Relaxed structures from a DFT study of Fe on Al's site in NiAl (Pm-3m)

They can include metastable forms and reference structures, such as a clean host or a free molecule. Learned potentials proposed many of the starting structures, and made any amorphous part.

A periodic cell (Al63FeNi64, net moment 2.6 μB), relaxed in PBEsol:
128
Lattice="11.4477 0 0 0 11.4477 0 0 0 11.4477" pbc="T T T"
Ni 0.002 0 -0.001
Ni 2.863 0.001 0
Ni 5.725 0.004 0.003
Ni 8.588 0.004 0.003
Ni 0.002 2.862 -0.001
Ni 2.863 2.862 0
Ni 5.725 2.858 0.003
Ni 8.588 2.858 0.003
Ni 0.006 5.723 0.003
Ni 2.859 5.724 0.003
Ni 0.006 8.586 0.003
Ni 2.859 8.586 0.003
Fe 1.432 1.431 1.43
Al 4.261 1.431 1.43
Al 7.156 1.431 1.43
Al 10.052 1.431 1.43
Al 1.432 4.259 1.43
Al 4.294 4.293 1.43
Al 7.156 4.292 1.43
Al 10.018 4.293 1.43
Al 1.432 7.155 1.43
Al 4.293 7.155 1.43
Al 7.156 7.155 1.43
Al 10.019 7.155 1.43
Al 4.294 10.017 1.43
Al 7.156 10.018 1.43
Al 10.018 10.017 1.43
Al 1.432 10.051 1.43
Ni 0.002 0 2.86
Ni 2.863 0.001 2.86
Ni 5.725 0.004 2.856
Ni 8.588 0.004 2.856
Ni 0.002 2.862 2.861
Ni 2.863 2.861 2.86
Ni 5.725 2.858 2.856
Ni 8.588 2.858 2.856
Ni 0.006 5.723 2.857
Ni 2.859 5.724 2.856
Ni 5.726 5.724 2.861
Ni 8.587 5.724 2.861
Ni 0.006 8.586 2.856
Ni 2.859 8.586 2.856
Ni 5.726 8.586 2.861
Ni 8.587 8.585 2.861
Al 1.432 1.431 4.258
Al 4.294 1.431 4.291
Al 7.156 1.431 4.291
Al 10.018 1.431 4.291
Al 1.433 4.293 4.291
Al 4.29 4.289 4.288
Al 7.156 4.291 4.289
Al 10.022 4.289 4.288
Al 1.432 7.155 4.291
Al 4.292 7.155 4.289
Al 7.156 7.155 4.296
Al 10.02 7.155 4.289
Al 1.432 10.017 4.291
Al 4.29 10.021 4.288
Al 7.156 10.019 4.289
Al 10.022 10.021 4.288
Ni 0.006 0.004 5.722
Ni 2.859 0.004 5.722
Ni 5.726 0 5.723
Ni 8.587 0 5.723
Ni 0.006 2.858 5.722
Ni 2.859 2.858 5.722
Ni 5.726 2.862 5.723
Ni 8.587 2.862 5.723
Ni 0.001 5.724 5.723
Ni 2.864 5.725 5.723
Ni 5.722 5.72 5.719
Ni 8.591 5.72 5.719
Ni 0.001 8.586 5.723
Ni 2.864 8.586 5.723
Ni 5.722 8.59 5.719
Ni 8.591 8.59 5.719
Al 1.432 1.431 7.154
Al 4.293 1.431 7.154
Al 7.156 1.431 7.154
Al 10.019 1.431 7.154
Al 1.433 4.292 7.154
Al 4.292 4.291 7.154
Al 7.156 4.297 7.154
Al 10.02 4.291 7.154
Al 1.432 7.155 7.154
Al 4.299 7.155 7.154
Al 7.156 7.155 7.154
Al 10.014 7.155 7.154
Al 1.432 10.018 7.154
Al 4.292 10.019 7.154
Al 7.156 10.013 7.154
Al 10.021 10.019 7.154
Ni 0.006 0.005 8.585
Ni 2.859 0.005 8.585
Ni 5.726 0 8.584
Ni 8.587 0 8.584
Ni 0.006 2.858 8.585
Ni 2.859 2.858 8.585
Ni 5.726 2.862 8.584
Ni 8.587 2.862 8.584
Ni 0.001 5.724 8.584
Ni 2.864 5.724 8.584
Ni 5.722 5.72 8.588
Ni 8.591 5.72 8.588
Ni 0.001 8.586 8.584
Ni 2.863 8.586 8.584
Ni 5.722 8.59 8.588
Ni 8.591 8.59 8.588
Al 1.432 1.431 10.049
Al 4.294 1.431 10.016
Al 7.156 1.431 10.017
Al 10.019 1.431 10.016
Al 1.433 4.293 10.016
Al 4.29 4.289 10.02
Al 7.156 4.291 10.018
Al 10.022 4.289 10.02
Al 1.432 7.155 10.016
Al 4.292 7.155 10.018
Al 7.156 7.155 10.011
Al 10.02 7.155 10.018
Al 1.432 10.017 10.016
Al 4.29 10.021 10.02
Al 7.156 10.019 10.018
Al 10.022 10.021 10.02
Ni 5.726 5.724 11.446
Ni 8.587 5.724 11.446
Ni 5.726 8.586 11.446
Ni 8.587 8.586 11.446

A periodic cell (Al63FeNi64, net moment 3.5 μB), relaxed in PBEsol:
128
Lattice="11.4477 0 0 0 11.4477 0 0 0 11.4477" pbc="T T T"
Ni 0.006 0.006 0.006
Ni 2.856 0.006 0.006
Ni 5.722 0.003 0.003
Ni 8.587 0.003 0.003
Ni 0.006 2.856 0.006
Ni 2.856 2.856 0.006
Ni 5.722 2.859 0.003
Ni 8.587 2.859 0.003
Ni 0.003 5.722 0.003
Ni 2.859 5.722 0.003
Ni 5.724 5.724 0
Ni 8.586 5.724 0
Ni 0.003 8.587 0.003
Ni 2.859 8.587 0.003
Ni 5.724 8.586 0
Ni 8.586 8.586 0
Fe 1.431 1.431 1.431
Al 4.272 1.431 1.431
Al 7.155 1.431 1.431
Al 10.038 1.431 1.431
Al 1.431 4.272 1.431
Al 4.293 4.293 1.431
Al 7.155 4.292 1.431
Al 10.016 4.293 1.431
Al 1.431 7.155 1.431
Al 4.292 7.155 1.431
Al 7.155 7.155 1.431
Al 10.018 7.155 1.431
Al 1.431 10.038 1.431
Al 4.293 10.016 1.431
Al 7.155 10.018 1.431
Al 10.016 10.016 1.431
Ni 0.006 0.006 2.856
Ni 2.856 0.006 2.856
Ni 5.722 0.003 2.859
Ni 8.587 0.003 2.859
Ni 0.006 2.856 2.856
Ni 2.856 2.856 2.856
Ni 5.722 2.859 2.859
Ni 8.587 2.859 2.859
Ni 0.003 5.722 2.859
Ni 2.859 5.722 2.859
Ni 5.724 5.724 2.862
Ni 8.586 5.724 2.862
Ni 0.003 8.587 2.859
Ni 2.859 8.587 2.859
Ni 5.724 8.586 2.862
Ni 8.586 8.586 2.862
Al 1.431 1.431 4.272
Al 4.293 1.431 4.293
Al 7.155 1.431 4.292
Al 10.016 1.431 4.293
Al 1.431 4.293 4.293
Al 4.289 4.289 4.289
Al 7.155 4.291 4.291
Al 10.021 4.289 4.289
Al 1.431 7.155 4.292
Al 4.291 7.155 4.291
Al 7.155 7.155 4.295
Al 10.019 7.155 4.291
Al 1.431 10.016 4.293
Al 4.289 10.021 4.289
Al 7.155 10.019 4.291
Al 10.021 10.021 4.289
Ni 0.003 0.003 5.722
Ni 2.859 0.003 5.722
Ni 5.724 0 5.724
Ni 8.586 0 5.724
Ni 0.003 2.859 5.722
Ni 2.859 2.859 5.722
Ni 5.724 2.862 5.724
Ni 8.586 2.862 5.724
Ni 0 5.724 5.724
Ni 2.862 5.724 5.724
Ni 5.721 5.721 5.721
Ni 8.589 5.721 5.721
Ni 0 8.586 5.724
Ni 2.862 8.586 5.724
Ni 5.721 8.589 5.721
Ni 8.589 8.589 5.721
Al 1.431 1.431 7.155
Al 4.292 1.431 7.155
Al 7.155 1.431 7.155
Al 10.018 1.431 7.155
Al 1.431 4.292 7.155
Al 4.291 4.291 7.155
Al 7.155 4.295 7.155
Al 10.019 4.291 7.155
Al 1.431 7.155 7.155
Al 4.295 7.155 7.155
Al 7.155 7.155 7.155
Al 10.015 7.155 7.155
Al 1.431 10.018 7.155
Al 4.291 10.019 7.155
Al 7.155 10.015 7.155
Al 10.019 10.019 7.155
Ni 0.003 0.003 8.587
Ni 2.859 0.003 8.587
Ni 5.724 0 8.586
Ni 8.586 0 8.586
Ni 0.003 2.859 8.587
Ni 2.859 2.859 8.587
Ni 5.724 2.862 8.586
Ni 8.586 2.862 8.586
Ni 0 5.724 8.586
Ni 2.862 5.724 8.586
Ni 5.721 5.721 8.589
Ni 8.589 5.721 8.589
Ni 0 8.586 8.586
Ni 2.862 8.586 8.586
Ni 5.721 8.589 8.589
Ni 8.589 8.589 8.589
Al 1.431 1.431 10.038
Al 4.293 1.431 10.016
Al 7.155 1.431 10.018
Al 10.016 1.431 10.016
Al 1.431 4.293 10.016
Al 4.289 4.289 10.021
Al 7.155 4.291 10.019
Al 10.021 4.289 10.021
Al 1.431 7.155 10.018
Al 4.291 7.155 10.019
Al 7.155 7.155 10.015
Al 10.019 7.155 10.019
Al 1.431 10.016 10.016
Al 4.289 10.021 10.021
Al 7.155 10.019 10.019
Al 10.021 10.021 10.021

A periodic cell (Al63FeNi64, net moment 4.2 μB), relaxed in r2SCAN:
128
Lattice="11.4544 0 0 0 11.4544 0 0 0 11.4544" pbc="T T T"
Ni 0.004 0.004 0.004
Ni 2.859 0.004 0.004
Ni 5.726 0.001 0.001
Ni 8.592 0.001 0.001
Ni 0.004 2.859 0.004
Ni 2.859 2.859 0.004
Ni 5.726 2.862 0.001
Ni 8.592 2.862 0.001
Ni 0.001 5.726 0.001
Ni 2.862 5.726 0.001
Ni 5.727 5.727 0
Ni 8.591 5.727 0
Ni 0.001 8.592 0.001
Ni 2.862 8.592 0.001
Ni 5.727 8.591 0
Ni 8.591 8.591 0
Fe 1.432 1.432 1.432
Al 4.285 1.432 1.432
Al 7.159 1.432 1.432
Al 10.033 1.432 1.432
Al 1.432 4.285 1.432
Al 4.296 4.296 1.432
Al 7.159 4.294 1.432
Al 10.022 4.296 1.432
Al 1.432 7.159 1.432
Al 4.294 7.159 1.432
Al 7.159 7.159 1.432
Al 10.024 7.159 1.432
Al 1.432 10.033 1.432
Al 4.296 10.022 1.432
Al 7.159 10.024 1.432
Al 10.022 10.022 1.432
Ni 0.004 0.004 2.859
Ni 2.859 0.004 2.859
Ni 5.726 0.001 2.862
Ni 8.592 0.001 2.862
Ni 0.004 2.859 2.859
Ni 2.859 2.859 2.859
Ni 5.726 2.862 2.862
Ni 8.592 2.862 2.862
Ni 0.001 5.726 2.862
Ni 2.862 5.726 2.862
Ni 5.727 5.727 2.864
Ni 8.591 5.727 2.864
Ni 0.001 8.592 2.862
Ni 2.862 8.592 2.862
Ni 5.727 8.591 2.864
Ni 8.591 8.591 2.864
Al 1.432 1.432 4.285
Al 4.296 1.432 4.296
Al 7.159 1.432 4.294
Al 10.022 1.432 4.296
Al 1.432 4.296 4.296
Al 4.293 4.293 4.293
Al 7.159 4.295 4.295
Al 10.025 4.293 4.293
Al 1.432 7.159 4.294
Al 4.295 7.159 4.295
Al 7.159 7.159 4.297
Al 10.023 7.159 4.295
Al 1.432 10.022 4.296
Al 4.293 10.025 4.293
Al 7.159 10.023 4.295
Al 10.025 10.025 4.293
Ni 0.001 0.001 5.726
Ni 2.862 0.001 5.726
Ni 5.727 0 5.727
Ni 8.591 0 5.727
Ni 0.001 2.862 5.726
Ni 2.862 2.862 5.726
Ni 5.727 2.864 5.727
Ni 8.591 2.864 5.727
Ni 0 5.727 5.727
Ni 2.864 5.727 5.727
Ni 5.725 5.725 5.725
Ni 8.593 5.725 5.725
Ni 0 8.591 5.727
Ni 2.864 8.591 5.727
Ni 5.725 8.593 5.725
Ni 8.593 8.593 5.725
Al 1.432 1.432 7.159
Al 4.294 1.432 7.159
Al 7.159 1.432 7.159
Al 10.024 1.432 7.159
Al 1.432 4.294 7.159
Al 4.295 4.295 7.159
Al 7.159 4.297 7.159
Al 10.023 4.295 7.159
Al 1.432 7.159 7.159
Al 4.297 7.159 7.159
Al 7.159 7.159 7.159
Al 10.021 7.159 7.159
Al 1.432 10.024 7.159
Al 4.295 10.023 7.159
Al 7.159 10.021 7.159
Al 10.023 10.023 7.159
Ni 0.001 0.001 8.592
Ni 2.862 0.001 8.592
Ni 5.727 0 8.591
Ni 8.591 0 8.591
Ni 0.001 2.862 8.592
Ni 2.862 2.862 8.592
Ni 5.727 2.864 8.591
Ni 8.591 2.864 8.591
Ni 0 5.727 8.591
Ni 2.864 5.727 8.591
Ni 5.725 5.725 8.593
Ni 8.593 5.725 8.593
Ni 0 8.591 8.591
Ni 2.864 8.591 8.591
Ni 5.725 8.593 8.593
Ni 8.593 8.593 8.593
Al 1.432 1.432 10.033
Al 4.296 1.432 10.022
Al 7.159 1.432 10.024
Al 10.022 1.432 10.022
Al 1.432 4.296 10.022
Al 4.293 4.293 10.025
Al 7.159 4.295 10.023
Al 10.025 4.293 10.025
Al 1.432 7.159 10.024
Al 4.295 7.159 10.023
Al 7.159 7.159 10.021
Al 10.023 7.159 10.023
Al 1.432 10.022 10.022
Al 4.293 10.025 10.025
Al 7.159 10.023 10.023
Al 10.025 10.025 10.025

A periodic cell (Al63FeNi64, net moment 3.7 μB), relaxed in RPBE:
128
Lattice="11.6656 0 0 0 11.6656 0 0 0 11.6656" pbc="T T T"
Ni 0.001 0.001 0.001
Ni 2.915 0.001 0.001
Ni 5.832 0.002 0.002
Ni 8.75 0.002 0.002
Ni 0.001 2.915 0.001
Ni 2.915 2.915 0.001
Ni 5.832 2.914 0.002
Ni 8.75 2.914 0.002
Ni 0.002 5.832 0.002
Ni 2.914 5.832 0.002
Ni 5.833 5.833 0
Ni 8.749 5.833 0
Ni 5.833 8.749 0
Ni 8.749 8.749 0
Ni 0.002 8.75 0.002
Ni 2.914 8.75 0.002
Fe 1.458 1.458 1.458
Al 4.355 1.458 1.458
Al 7.291 1.458 1.458
Al 10.227 1.458 1.458
Al 1.458 4.355 1.458
Al 4.376 4.376 1.458
Al 7.291 4.373 1.458
Al 10.206 4.376 1.458
Al 1.458 7.291 1.458
Al 4.373 7.291 1.458
Al 7.291 7.291 1.458
Al 10.209 7.291 1.458
Al 1.458 10.227 1.458
Al 4.376 10.206 1.458
Al 7.291 10.209 1.458
Al 10.206 10.206 1.458
Ni 0.001 0.001 2.915
Ni 2.915 0.001 2.915
Ni 5.832 0.002 2.914
Ni 8.75 0.002 2.914
Ni 0.001 2.915 2.915
Ni 2.915 2.915 2.915
Ni 5.832 2.914 2.914
Ni 8.75 2.914 2.914
Ni 0.002 5.832 2.914
Ni 2.914 5.832 2.914
Ni 5.833 5.833 2.917
Ni 8.749 5.833 2.917
Ni 5.833 8.749 2.917
Ni 8.749 8.749 2.917
Ni 0.002 8.75 2.914
Ni 2.914 8.75 2.914
Al 1.458 1.458 4.355
Al 4.376 1.458 4.376
Al 7.291 1.458 4.373
Al 10.206 1.458 4.376
Al 1.458 4.376 4.376
Al 4.372 4.372 4.372
Al 7.291 4.373 4.373
Al 10.21 4.372 4.372
Al 1.458 7.291 4.373
Al 4.373 7.291 4.373
Al 7.291 7.291 4.377
Al 10.209 7.291 4.373
Al 1.458 10.206 4.376
Al 4.372 10.21 4.372
Al 7.291 10.209 4.373
Al 10.21 10.21 4.372
Ni 0.002 0.002 5.832
Ni 2.914 0.002 5.832
Ni 5.833 0 5.833
Ni 8.749 0 5.833
Ni 0.002 2.914 5.832
Ni 2.914 2.914 5.832
Ni 5.833 2.917 5.833
Ni 8.749 2.917 5.833
Ni 0 5.833 5.833
Ni 2.917 5.833 5.833
Ni 5.83 5.83 5.83
Ni 8.752 5.83 5.83
Ni 0 8.749 5.833
Ni 2.917 8.749 5.833
Ni 5.83 8.752 5.83
Ni 8.752 8.752 5.83
Al 1.458 1.458 7.291
Al 4.373 1.458 7.291
Al 7.291 1.458 7.291
Al 10.209 1.458 7.291
Al 1.458 4.373 7.291
Al 4.373 4.373 7.291
Al 7.291 4.377 7.291
Al 10.209 4.373 7.291
Al 1.458 7.291 7.291
Al 4.377 7.291 7.291
Al 7.291 7.291 7.291
Al 10.205 7.291 7.291
Al 1.458 10.209 7.291
Al 4.373 10.209 7.291
Al 7.291 10.205 7.291
Al 10.209 10.209 7.291
Ni 5.833 0 8.749
Ni 8.749 0 8.749
Ni 5.833 2.917 8.749
Ni 8.749 2.917 8.749
Ni 0 5.833 8.749
Ni 2.917 5.833 8.749
Ni 0 8.749 8.749
Ni 2.917 8.749 8.749
Ni 0.002 0.002 8.75
Ni 2.914 0.002 8.75
Ni 0.002 2.914 8.75
Ni 2.914 2.914 8.75
Ni 5.83 5.83 8.752
Ni 8.752 5.83 8.752
Ni 5.83 8.752 8.752
Ni 8.752 8.752 8.752
Al 1.458 1.458 10.227
Al 4.376 1.458 10.206
Al 7.291 1.458 10.209
Al 10.206 1.458 10.206
Al 1.458 4.376 10.206
Al 4.372 4.372 10.21
Al 7.291 4.373 10.209
Al 10.21 4.372 10.21
Al 1.458 7.291 10.209
Al 4.373 7.291 10.209
Al 7.291 7.291 10.205
Al 10.209 7.291 10.209
Al 1.458 10.206 10.206
Al 4.372 10.21 10.21
Al 7.291 10.209 10.209
Al 10.21 10.21 10.21
